Relaxed structures from a DFT study of Be on Ga's site at the extrinsic stacking fault on (0001) in GaN (P63mc)

They can include metastable forms and reference structures, such as a clean host or a free molecule. Learned potentials proposed many of the starting structures, and made any amorphous part.

A guest at one site (BeGa131N132, charge -1), relaxed in r2SCAN:
264
Lattice="9.551 -5.5143 0 0 11.0286 0 0 0 28.5262" pbc="T T T"
N 4.776 -2.758 1.94
N 7.96 -2.758 1.941
N 0 -0.001 1.941
N 3.184 0 1.941
N 6.368 -0.001 1.94
N 1.592 2.757 1.941
N 4.776 2.757 1.94
N 7.96 2.757 1.941
N 0 5.514 1.94
N 3.184 5.514 1.94
N 6.368 5.514 1.941
N 1.592 8.271 1.941
Ga 6.368 -3.677 2.582
Ga 1.592 -0.92 2.582
Ga 4.776 -0.92 2.581
Ga 7.96 -0.92 2.581
Ga 0 1.838 2.582
Ga 3.184 1.838 2.582
Ga 6.368 1.838 2.581
Ga 1.592 4.595 2.581
Ga 4.776 4.595 2.581
Ga 7.96 4.595 2.582
Ga 0 7.352 2.582
Ga 3.184 7.352 2.581
N 6.368 -3.677 4.535
N 1.592 -0.919 4.535
N 4.776 -0.919 4.535
N 7.96 -0.92 4.535
N 0 1.838 4.535
N 3.184 1.838 4.535
N 6.368 1.838 4.535
N 1.592 4.595 4.535
N 4.776 4.595 4.535
N 7.96 4.595 4.535
N 0 7.352 4.535
N 3.184 7.352 4.535
Ga 4.776 -2.758 5.18
Ga 7.959 -2.758 5.18
Ga 0 0 5.18
Ga 3.184 0 5.18
Ga 6.368 0 5.18
Ga 1.592 2.757 5.18
Ga 4.776 2.757 5.18
Ga 7.96 2.757 5.18
Ga 0 5.514 5.18
Ga 3.184 5.514 5.18
Ga 6.368 5.514 5.18
Ga 1.592 8.271 5.18
N 4.776 -2.757 7.13
N 7.959 -2.758 7.131
N 0 0 7.131
N 3.184 0 7.131
N 6.368 0 7.13
N 1.592 2.756 7.131
N 4.776 2.757 7.13
N 7.96 2.757 7.131
N 0 5.514 7.13
N 3.184 5.514 7.13
N 6.368 5.514 7.131
N 1.592 8.271 7.131
Ga 6.367 -3.676 7.78
Ga 1.592 -0.919 7.779
Ga 4.775 -0.919 7.779
Ga 7.96 -0.92 7.779
Ga 0 1.838 7.779
Ga 3.184 1.838 7.78
Ga 6.368 1.838 7.779
Ga 1.592 4.595 7.779
Ga 4.776 4.595 7.779
Ga 7.96 4.595 7.779
Ga 0 7.352 7.78
Ga 3.184 7.352 7.779
N 6.366 -3.676 9.728
N 1.592 -0.919 9.727
N 4.775 -0.919 9.726
N 7.96 -0.92 9.726
N 0 1.838 9.727
N 3.185 1.838 9.728
N 6.368 1.838 9.726
N 1.592 4.594 9.726
N 4.777 4.595 9.726
N 7.96 4.595 9.727
N 0 7.351 9.728
N 3.183 7.352 9.726
Ga 4.774 -2.756 10.378
Ga 7.959 -2.758 10.378
Ga 0 0 10.378
Ga 3.184 0 10.378
Ga 6.368 0 10.374
Ga 1.592 2.756 10.378
Ga 4.778 2.758 10.378
Ga 7.96 2.757 10.378
Ga 0 5.511 10.378
Ga 3.184 5.514 10.374
Ga 6.368 5.514 10.378
Ga 1.592 8.271 10.378
N 4.77 -2.754 12.325
N 7.958 -2.758 12.324
N 0 0 12.323
N 3.184 0.001 12.324
N 6.368 0 12.32
N 1.593 2.756 12.324
N 4.781 2.76 12.325
N 7.961 2.756 12.324
N 0 5.507 12.325
N 3.184 5.514 12.32
N 6.368 5.516 12.324
N 1.591 8.27 12.324
Ga 7.961 -4.597 12.984
Ga 3.176 -1.834 12.987
Ga 6.365 -1.838 12.975
Ga 1.59 0.918 12.984
Ga 4.777 0.92 12.975
Ga 7.96 0.917 12.975
Ga 0 3.667 12.987
Ga 3.186 3.676 12.975
Ga 6.375 3.68 12.987
Ga 1.591 6.431 12.975
Ga 4.774 6.435 12.975
Ga 0 9.192 12.984
N 7.959 -4.595 14.922
N 3.168 -1.83 14.932
N 6.362 -1.836 14.919
N 1.593 0.919 14.922
N 4.78 0.922 14.919
N 7.96 0.913 14.919
N 0 3.658 14.932
N 3.19 3.678 14.919
N 6.383 3.685 14.932
N 1.591 6.427 14.919
N 4.771 6.437 14.919
N 0 9.189 14.922
Ga 6.368 -3.677 15.567
Ga 1.568 -0.905 15.623
Ga 4.767 -0.916 15.571
Ga 7.961 -0.928 15.571
Ga 0 1.809 15.623
Ga 3.183 1.837 15.567
Ga 6.374 1.843 15.571
Ga 1.591 4.586 15.571
Ga 4.784 4.598 15.571
Ga 7.984 4.609 15.623
Ga 0 7.353 15.567
Ga 3.177 7.358 15.571
N 6.363 -3.674 17.511
N 4.759 -0.911 17.518
N 7.96 -0.938 17.518
N 3.189 1.841 17.511
N 6.383 1.847 17.518
N 1.591 4.576 17.518
N 4.792 4.603 17.518
N 0 7.346 17.511
N 3.168 7.362 17.518
N 1.495 -0.864 17.556
N 0 1.726 17.556
N 8.056 4.651 17.556
Ga 4.773 -2.756 18.15
Ga 7.991 -2.805 18.147
Ga 3.126 -0.004 18.147
Ga 1.56 2.709 18.147
Ga 4.779 2.758 18.15
Ga 7.985 2.808 18.147
Ga 0 5.51 18.15
Ga 6.425 5.51 18.147
Ga 1.567 8.323 18.147
Be 0 0 18.159
Ga 6.368 -0.001 18.152
Ga 3.184 5.514 18.152
N 0 -0.001 19.989
N 4.774 -2.757 20.104
N 7.958 -2.759 20.104
N 3.183 0.001 20.104
N 6.368 -0.001 20.105
N 1.593 2.755 20.104
N 4.777 2.758 20.104
N 7.961 2.756 20.104
N 0 5.512 20.104
N 3.184 5.514 20.105
N 6.368 5.516 20.104
N 1.59 8.271 20.104
Ga 6.369 -3.677 20.73
Ga 1.556 -0.899 20.69
Ga 4.769 -0.917 20.731
Ga 7.96 -0.927 20.731
Ga 0 1.795 20.69
Ga 3.183 1.837 20.73
Ga 6.374 1.842 20.731
Ga 1.591 4.587 20.731
Ga 4.783 4.598 20.731
Ga 7.996 4.616 20.69
Ga 0 7.353 20.73
Ga 3.178 7.356 20.731
N 6.367 -3.676 22.691
N 1.587 -0.917 22.673
N 4.775 -0.919 22.691
N 7.96 -0.92 22.691
N 0 1.832 22.673
N 3.185 1.838 22.691
N 6.368 1.838 22.691
N 1.592 4.594 22.691
N 4.776 4.595 22.691
N 7.964 4.597 22.673
N 0 7.351 22.691
N 3.184 7.352 22.691
Ga 4.776 -2.758 23.322
Ga 7.965 -2.762 23.313
Ga 0 -0.001 23.314
Ga 3.177 -0.003 23.313
Ga 6.368 -0.001 23.321
Ga 1.587 2.752 23.313
Ga 4.776 2.756 23.322
Ga 7.961 2.764 23.313
Ga 0 5.514 23.322
Ga 3.184 5.514 23.321
Ga 6.374 5.511 23.313
Ga 1.591 8.278 23.313
N 4.776 -2.758 25.282
N 7.961 -2.758 25.277
N 0 -0.001 25.279
N 3.183 -0.001 25.277
N 6.368 -0.001 25.282
N 1.591 2.756 25.277
N 4.776 2.757 25.282
N 7.96 2.758 25.277
N 0 5.514 25.282
N 3.184 5.514 25.282
N 6.369 5.513 25.277
N 1.592 8.272 25.277
Ga 6.369 -3.678 25.912
Ga 1.591 -0.919 25.913
Ga 4.775 -0.919 25.913
Ga 7.96 -0.921 25.913
Ga 0 1.837 25.913
Ga 3.183 1.837 25.912
Ga 6.369 1.838 25.913
Ga 1.592 4.593 25.913
Ga 4.777 4.595 25.913
Ga 7.96 4.595 25.913
Ga 0 7.353 25.912
Ga 3.183 7.353 25.913
N 6.368 -3.677 27.872
N 1.592 -0.919 27.873
N 4.776 -0.919 27.873
N 7.96 -0.92 27.873
N 0 1.837 27.873
N 3.184 1.837 27.872
N 6.368 1.838 27.873
N 1.592 4.594 27.873
N 4.776 4.595 27.873
N 7.96 4.595 27.873
N 0 7.352 27.872
N 3.184 7.352 27.873
Ga 4.776 -2.758 28.509
Ga 7.96 -2.758 28.51
Ga 0 -0.001 28.51
Ga 3.184 0 28.51
Ga 6.368 -0.001 28.51
Ga 1.592 2.756 28.51
Ga 4.776 2.757 28.509
Ga 7.96 2.757 28.51
Ga 0 5.514 28.509
Ga 3.184 5.514 28.51
Ga 6.368 5.514 28.51
Ga 1.592 8.271 28.51

A guest at one site (BeGa131N132, charge -1), relaxed in r2SCAN:
264
Lattice="9.551 -5.5143 0 0 11.0286 0 0 0 28.5262" pbc="T T T"
N 4.776 -2.757 1.944
N 7.96 -2.757 1.944
N -0.001 -0.001 1.943
N 3.184 0.005 1.925
N 6.369 -0.001 1.943
N 1.597 2.754 1.925
N 4.771 2.754 1.925
N 7.959 2.757 1.944
N 0.001 5.514 1.944
N 3.184 5.515 1.943
N 6.367 5.514 1.944
N 1.592 8.272 1.944
Ga 6.368 -3.676 2.574
Ga 1.598 -0.914 2.565
Ga 4.77 -0.914 2.565
Ga 7.959 -0.919 2.574
Ga 0.007 1.841 2.565
Ga 3.184 1.838 2.566
Ga 6.361 1.841 2.565
Ga 1.593 4.588 2.565
Ga 4.775 4.588 2.565
Ga 7.96 4.595 2.574
Ga 0 7.352 2.574
Ga 3.184 7.352 2.574
N 6.368 -3.676 4.534
N 1.594 -0.918 4.529
N 4.775 -0.918 4.529
N 7.959 -0.919 4.534
N 0.002 1.839 4.529
N 3.184 1.838 4.531
N 6.366 1.839 4.529
N 1.592 4.594 4.529
N 4.776 4.594 4.529
N 7.96 4.595 4.534
N 0 7.352 4.534
N 3.184 7.352 4.534
Ga 4.776 -2.756 5.165
Ga 7.961 -2.758 5.165
Ga 0.002 0.001 5.164
Ga 3.184 0.001 5.165
Ga 6.366 0.001 5.164
Ga 1.593 2.757 5.165
Ga 4.775 2.757 5.165
Ga 7.958 2.757 5.165
Ga 0.002 5.514 5.165
Ga 3.184 5.513 5.164
Ga 6.366 5.514 5.165
Ga 1.592 8.273 5.165
N 4.776 -2.757 7.125
N 7.96 -2.757 7.125
N 0.001 0 7.124
N 3.184 0 7.125
N 6.367 0 7.124
N 1.592 2.757 7.125
N 4.776 2.757 7.125
N 7.959 2.757 7.125
N 0.001 5.514 7.125
N 3.184 5.514 7.124
N 6.367 5.514 7.125
N 1.592 8.272 7.125
Ga 6.368 -3.676 7.762
Ga 1.592 -0.919 7.762
Ga 4.776 -0.919 7.762
Ga 7.959 -0.919 7.761
Ga 0.001 1.838 7.762
Ga 3.184 1.838 7.762
Ga 6.367 1.838 7.762
Ga 1.592 4.595 7.762
Ga 4.776 4.595 7.762
Ga 7.96 4.595 7.761
Ga 0 7.352 7.762
Ga 3.184 7.352 7.761
N 6.368 -3.676 9.719
N 1.592 -0.919 9.719
N 4.776 -0.919 9.719
N 7.96 -0.919 9.718
N 0 1.838 9.719
N 3.184 1.838 9.719
N 6.368 1.838 9.719
N 1.592 4.595 9.719
N 4.776 4.595 9.719
N 7.959 4.595 9.718
N 0 7.352 9.719
N 3.184 7.353 9.718
Ga 4.776 -2.757 10.358
Ga 7.96 -2.757 10.358
Ga 0 0 10.358
Ga 3.184 0 10.358
Ga 6.368 0 10.358
Ga 1.592 2.757 10.358
Ga 4.776 2.757 10.358
Ga 7.96 2.757 10.358
Ga 0 5.514 10.358
Ga 3.184 5.515 10.358
Ga 6.368 5.514 10.358
Ga 1.592 8.272 10.358
N 4.776 -2.757 12.314
N 7.96 -2.757 12.314
N 0 0 12.314
N 3.184 0 12.313
N 6.368 0 12.314
N 1.592 2.757 12.313
N 4.776 2.757 12.313
N 7.959 2.757 12.314
N 0.001 5.514 12.314
N 3.184 5.515 12.314
N 6.367 5.514 12.314
N 1.592 8.272 12.314
Ga 7.959 -4.596 12.96
Ga 3.184 -1.838 12.959
Ga 6.368 -1.838 12.96
Ga 1.592 0.919 12.959
Ga 4.776 0.919 12.959
Ga 7.96 0.919 12.96
Ga 0 3.676 12.959
Ga 3.184 3.676 12.959
Ga 6.368 3.676 12.959
Ga 1.592 6.434 12.96
Ga 4.776 6.434 12.96
Ga 0 9.19 12.96
N 7.959 -4.596 14.912
N 3.184 -1.838 14.912
N 6.368 -1.839 14.912
N 1.592 0.919 14.911
N 4.776 0.919 14.911
N 7.96 0.918 14.912
N 0 3.676 14.912
N 3.184 3.676 14.911
N 6.368 3.676 14.912
N 1.592 6.434 14.912
N 4.776 6.434 14.912
N 0 9.19 14.912
Ga 6.368 -3.676 15.562
Ga 1.592 -0.919 15.56
Ga 4.776 -0.919 15.56
Ga 7.96 -0.919 15.562
Ga 0 1.837 15.56
Ga 3.184 1.838 15.558
Ga 6.368 1.837 15.56
Ga 1.592 4.596 15.56
Ga 4.776 4.596 15.56
Ga 7.959 4.595 15.562
Ga 0 7.352 15.562
Ga 3.184 7.352 15.562
N 6.368 -3.676 17.511
N 1.591 -0.919 17.508
N 4.777 -0.919 17.508
N 7.96 -0.919 17.512
N 0 1.837 17.508
N 3.184 1.838 17.506
N 6.368 1.837 17.508
N 1.592 4.596 17.508
N 4.775 4.596 17.508
N 7.959 4.595 17.512
N 0 7.352 17.511
N 3.184 7.352 17.512
Ga 4.776 -2.756 18.165
Ga 7.96 -2.758 18.165
Ga 0.001 0 18.165
Ga 3.184 0 18.16
Ga 6.367 0 18.165
Ga 1.592 2.757 18.16
Ga 4.776 2.757 18.16
Ga 7.958 2.756 18.165
Ga 0.001 5.514 18.165
Ga 3.184 5.513 18.165
Ga 6.366 5.514 18.165
Ga 1.592 8.272 18.165
N 4.776 -2.755 20.11
N 7.961 -2.759 20.11
N 0.002 0.001 20.111
N 3.184 0 20.101
N 6.366 0.001 20.111
N 1.592 2.757 20.101
N 4.776 2.757 20.101
N 7.958 2.756 20.11
N 0.002 5.513 20.11
N 3.184 5.512 20.111
N 6.366 5.513 20.11
N 1.592 8.273 20.11
Ga 6.368 -3.677 20.762
Ga 1.598 -0.915 20.767
Ga 4.77 -0.915 20.767
Ga 7.959 -0.919 20.76
Ga 0.007 1.84 20.767
Ga 3.184 1.838 20.757
Ga 6.361 1.84 20.767
Ga 1.593 4.588 20.767
Ga 4.775 4.588 20.767
Ga 7.96 4.595 20.76
Ga 0 7.352 20.762
Ga 3.184 7.351 20.76
N 6.368 -3.676 22.707
N 1.6 -0.912 22.709
N 4.768 -0.912 22.709
N 7.961 -0.92 22.703
N 0.011 1.841 22.709
N 3.184 1.838 22.682
N 6.357 1.841 22.709
N 1.595 4.584 22.709
N 4.773 4.584 22.709
N 7.958 4.594 22.703
N 0 7.352 22.707
N 3.184 7.354 22.703
Ga 7.968 -2.76 23.354
Ga 4.774 -2.749 23.354
Ga 0.002 0.001 23.352
Ga 3.184 0.031 23.401
Ga 6.366 0.001 23.352
Ga 1.619 2.741 23.401
Ga 4.749 2.741 23.401
Ga 7.952 2.754 23.354
Ga 0.007 5.509 23.354
Ga 3.184 5.512 23.352
Ga 6.361 5.509 23.354
Ga 1.594 8.28 23.354
N 7.976 -2.765 25.299
N 4.774 -2.739 25.299
N 6.373 -0.003 25.294
N 3.184 0.112 25.334
N 1.689 2.701 25.334
N 4.679 2.701 25.333
N 7.943 2.749 25.299
N 0.015 5.504 25.299
N 3.184 5.52 25.294
N 6.353 5.504 25.299
N 9.546 5.511 25.294
N 1.594 8.289 25.299
Ga 6.368 -3.676 25.929
Ga 1.624 -0.872 25.925
Ga 4.744 -0.871 25.925
Ga 7.962 -0.921 25.929
Ga 0.058 1.842 25.925
Be 3.184 1.838 25.937
Ga 6.31 1.842 25.925
Ga 1.617 4.543 25.925
Ga 4.751 4.543 25.925
Ga 7.957 4.593 25.93
Ga 0 7.352 25.929
Ga 3.184 7.355 25.929
N 3.184 1.838 27.767
N 6.368 -3.676 27.883
N 1.592 -0.918 27.882
N 4.777 -0.917 27.882
N 7.961 -0.92 27.883
N 0.001 1.836 27.882
N 6.367 1.836 27.882
N 1.594 4.595 27.882
N 4.774 4.595 27.882
N 7.958 4.594 27.883
N 0 7.352 27.883
N 3.184 7.354 27.883
Ga 7.966 -2.76 28.509
Ga 4.775 -2.75 28.509
Ga 0.002 0.001 28.509
Ga 3.184 0.042 28.469
Ga 6.366 0.001 28.509
Ga 1.629 2.736 28.469
Ga 4.739 2.736 28.469
Ga 7.953 2.754 28.509
Ga 0.006 5.51 28.509
Ga 3.184 5.512 28.509
Ga 6.362 5.51 28.509
Ga 1.593 8.279 28.509

A guest at one site (BeGa131N132, charge -1), relaxed in r2SCAN:
264
Lattice="9.551 -5.5143 0 0 11.0286 0 0 0 28.5262" pbc="T T T"
Be 0.001 0 0.003
N 0.001 0 1.834
N 4.774 -2.756 1.949
N 7.959 -2.759 1.948
N 3.183 0.001 1.948
N 6.368 0 1.95
N 1.593 2.755 1.948
N 4.778 2.758 1.949
N 7.962 2.757 1.948
N 0.001 5.512 1.949
N 3.184 5.514 1.95
N 6.369 5.516 1.948
N 1.591 8.272 1.948
Ga 1.556 -0.898 2.535
Ga 0.001 1.796 2.535
Ga 7.996 4.616 2.535
Ga 6.37 -3.677 2.575
Ga 4.769 -0.916 2.576
Ga 7.961 -0.926 2.576
Ga 3.183 1.837 2.575
Ga 6.374 1.842 2.576
Ga 1.592 4.588 2.576
Ga 4.783 4.598 2.576
Ga 0.001 7.354 2.575
Ga 3.178 7.357 2.576
N 6.367 -3.676 4.536
N 1.588 -0.916 4.518
N 4.776 -0.919 4.536
N 7.96 -0.92 4.536
N 0.001 1.833 4.518
N 3.185 1.839 4.536
N 6.368 1.838 4.536
N 1.592 4.595 4.536
N 4.777 4.596 4.536
N 7.965 4.598 4.518
N 0.001 7.351 4.536
N 3.184 7.353 4.536
Ga 4.776 -2.757 5.166
Ga 7.965 -2.762 5.157
Ga 0.001 0 5.159
Ga 3.177 -0.002 5.157
Ga 6.368 0 5.166
Ga 1.587 2.753 5.157
Ga 4.776 2.757 5.166
Ga 7.961 2.764 5.157
Ga 0.001 5.515 5.166
Ga 3.184 5.514 5.166
Ga 6.375 5.512 5.157
Ga 1.591 8.279 5.157
N 4.776 -2.757 7.126
N 7.961 -2.758 7.122
N 0.001 0 7.123
N 3.183 -0.001 7.122
N 6.368 0 7.126
N 1.591 2.756 7.122
N 4.776 2.757 7.126
N 7.96 2.759 7.122
N 0.001 5.514 7.126
N 3.184 5.514 7.126
N 6.369 5.514 7.122
N 1.592 8.273 7.122
Ga 6.369 -3.677 7.756
Ga 1.592 -0.919 7.757
Ga 4.775 -0.918 7.758
Ga 7.96 -0.92 7.758
Ga 0.001 1.837 7.757
Ga 3.183 1.837 7.756
Ga 6.369 1.839 7.758
Ga 1.592 4.594 7.758
Ga 4.778 4.596 7.758
Ga 7.961 4.596 7.757
Ga 0.001 7.354 7.756
Ga 3.183 7.353 7.758
N 6.368 -3.676 9.716
N 1.592 -0.919 9.717
N 4.776 -0.919 9.717
N 7.96 -0.919 9.717
N 0.001 1.838 9.717
N 3.184 1.838 9.716
N 6.369 1.838 9.717
N 1.593 4.595 9.717
N 4.777 4.596 9.717
N 7.96 4.595 9.717
N 0.001 7.353 9.716
N 3.184 7.353 9.717
Ga 4.776 -2.757 10.352
Ga 7.96 -2.757 10.353
Ga 0.001 0 10.353
Ga 3.184 0 10.353
Ga 6.368 0 10.352
Ga 1.593 2.757 10.353
Ga 4.776 2.757 10.352
Ga 7.96 2.757 10.353
Ga 0.001 5.514 10.352
Ga 3.184 5.514 10.352
Ga 6.368 5.514 10.353
Ga 1.592 8.272 10.353
N 4.776 -2.757 12.311
N 7.96 -2.757 12.312
N 0.001 0 12.312
N 3.184 0 12.312
N 6.368 0 12.311
N 1.593 2.757 12.312
N 4.776 2.757 12.311
N 7.96 2.757 12.312
N 0.001 5.515 12.311
N 3.184 5.514 12.311
N 6.368 5.514 12.312
N 1.593 8.272 12.312
Ga 7.96 -4.595 12.954
Ga 3.185 -1.838 12.954
Ga 6.368 -1.838 12.954
Ga 1.593 0.919 12.954
Ga 4.776 0.919 12.954
Ga 7.96 0.919 12.954
Ga 0.001 3.676 12.954
Ga 3.184 3.676 12.954
Ga 6.368 3.676 12.954
Ga 1.593 6.433 12.954
Ga 4.776 6.433 12.954
Ga 0.001 9.19 12.954
N 7.96 -4.595 14.909
N 3.185 -1.838 14.909
N 6.368 -1.838 14.909
N 1.593 0.919 14.909
N 4.776 0.919 14.909
N 7.96 0.919 14.909
N 0.001 3.677 14.909
N 3.184 3.676 14.909
N 6.368 3.676 14.909
N 1.593 6.433 14.909
N 4.776 6.433 14.909
N 0.001 9.19 14.909
Ga 6.368 -3.676 15.555
Ga 1.593 -0.919 15.554
Ga 4.776 -0.919 15.555
Ga 7.96 -0.919 15.555
Ga 0.001 1.838 15.554
Ga 3.184 1.838 15.555
Ga 6.368 1.838 15.555
Ga 1.592 4.595 15.555
Ga 4.776 4.595 15.555
Ga 7.96 4.595 15.554
Ga 0.001 7.352 15.555
Ga 3.185 7.352 15.555
N 6.368 -3.676 17.506
N 1.593 -0.919 17.506
N 4.777 -0.919 17.507
N 7.96 -0.919 17.507
N 0.001 1.838 17.506
N 3.185 1.838 17.506
N 6.368 1.838 17.507
N 1.592 4.596 17.507
N 4.776 4.595 17.507
N 7.959 4.595 17.506
N 0.001 7.352 17.506
N 3.185 7.352 17.507
Ga 4.776 -2.757 18.159
Ga 7.959 -2.757 18.157
Ga 0.001 0 18.155
Ga 3.185 0 18.157
Ga 6.368 0 18.158
Ga 1.593 2.757 18.157
Ga 4.776 2.757 18.159
Ga 7.96 2.757 18.157
Ga 0.001 5.514 18.159
Ga 3.184 5.514 18.158
Ga 6.368 5.514 18.157
Ga 1.592 8.271 18.157
N 4.776 -2.757 20.107
N 7.959 -2.757 20.103
N 0.001 0 20.101
N 3.185 0 20.103
N 6.368 0 20.106
N 1.593 2.757 20.103
N 4.776 2.757 20.107
N 7.96 2.756 20.103
N 0.001 5.514 20.107
N 3.184 5.514 20.106
N 6.367 5.515 20.103
N 1.592 8.27 20.103
Ga 6.369 -3.677 20.758
Ga 1.593 -0.919 20.753
Ga 4.775 -0.918 20.757
Ga 7.96 -0.92 20.757
Ga 0.001 1.838 20.753
Ga 3.184 1.837 20.758
Ga 6.369 1.838 20.757
Ga 1.593 4.594 20.757
Ga 4.777 4.596 20.757
Ga 7.96 4.595 20.753
Ga 0.001 7.353 20.758
Ga 3.183 7.353 20.757
N 6.37 -3.677 22.703
N 1.592 -0.919 22.694
N 4.774 -0.918 22.703
N 7.96 -0.921 22.703
N 0.001 1.838 22.694
N 3.183 1.837 22.703
N 6.37 1.839 22.703
N 1.593 4.593 22.703
N 4.778 4.596 22.703
N 7.96 4.595 22.694
N 0.001 7.354 22.703
N 3.182 7.353 22.703
Ga 4.777 -2.758 23.353
Ga 7.965 -2.762 23.36
Ga 0.001 0 23.35
Ga 3.178 -0.003 23.36
Ga 6.368 0 23.355
Ga 1.587 2.753 23.36
Ga 4.776 2.757 23.353
Ga 7.961 2.764 23.36
Ga 0.001 5.515 23.353
Ga 3.184 5.514 23.355
Ga 6.375 5.512 23.36
Ga 1.591 8.278 23.36
N 4.775 -2.757 25.296
N 7.968 -2.765 25.302
N 0.001 0 25.275
N 3.174 -0.003 25.302
N 6.368 0 25.299
N 1.584 2.749 25.302
N 4.777 2.758 25.296
N 7.962 2.768 25.302
N 0.001 5.513 25.296
N 3.184 5.514 25.299
N 6.379 5.511 25.302
N 1.59 8.282 25.302
Ga 6.369 -3.677 25.945
Ga 4.768 -0.916 25.947
Ga 7.961 -0.928 25.947
Ga 3.183 1.837 25.945
Ga 6.375 1.843 25.947
Ga 1.591 4.587 25.947
Ga 4.784 4.598 25.947
Ga 0.001 7.354 25.945
Ga 3.178 7.358 25.947
Ga 1.565 -0.904 25.994
Ga 0.001 1.807 25.994
Ga 7.987 4.611 25.994
N 6.363 -3.673 27.886
N 1.496 -0.863 27.926
N 4.76 -0.911 27.891
N 7.961 -0.937 27.891
N 0.001 1.726 27.926
N 3.189 1.841 27.886
N 6.383 1.848 27.891
N 1.591 4.577 27.891
N 4.793 4.603 27.891
N 8.057 4.651 27.926
N 0.001 7.346 27.886
N 3.169 7.363 27.891
Ga 4.773 -2.756 28.522
Ga 7.992 -2.805 28.518
Ga 3.127 -0.004 28.518
Ga 6.368 0 28.522
Ga 1.56 2.709 28.518
Ga 4.779 2.759 28.522
Ga 7.985 2.809 28.518
Ga 0.001 5.511 28.522
Ga 3.184 5.514 28.522
Ga 6.425 5.51 28.518
Ga 1.567 8.323 28.518
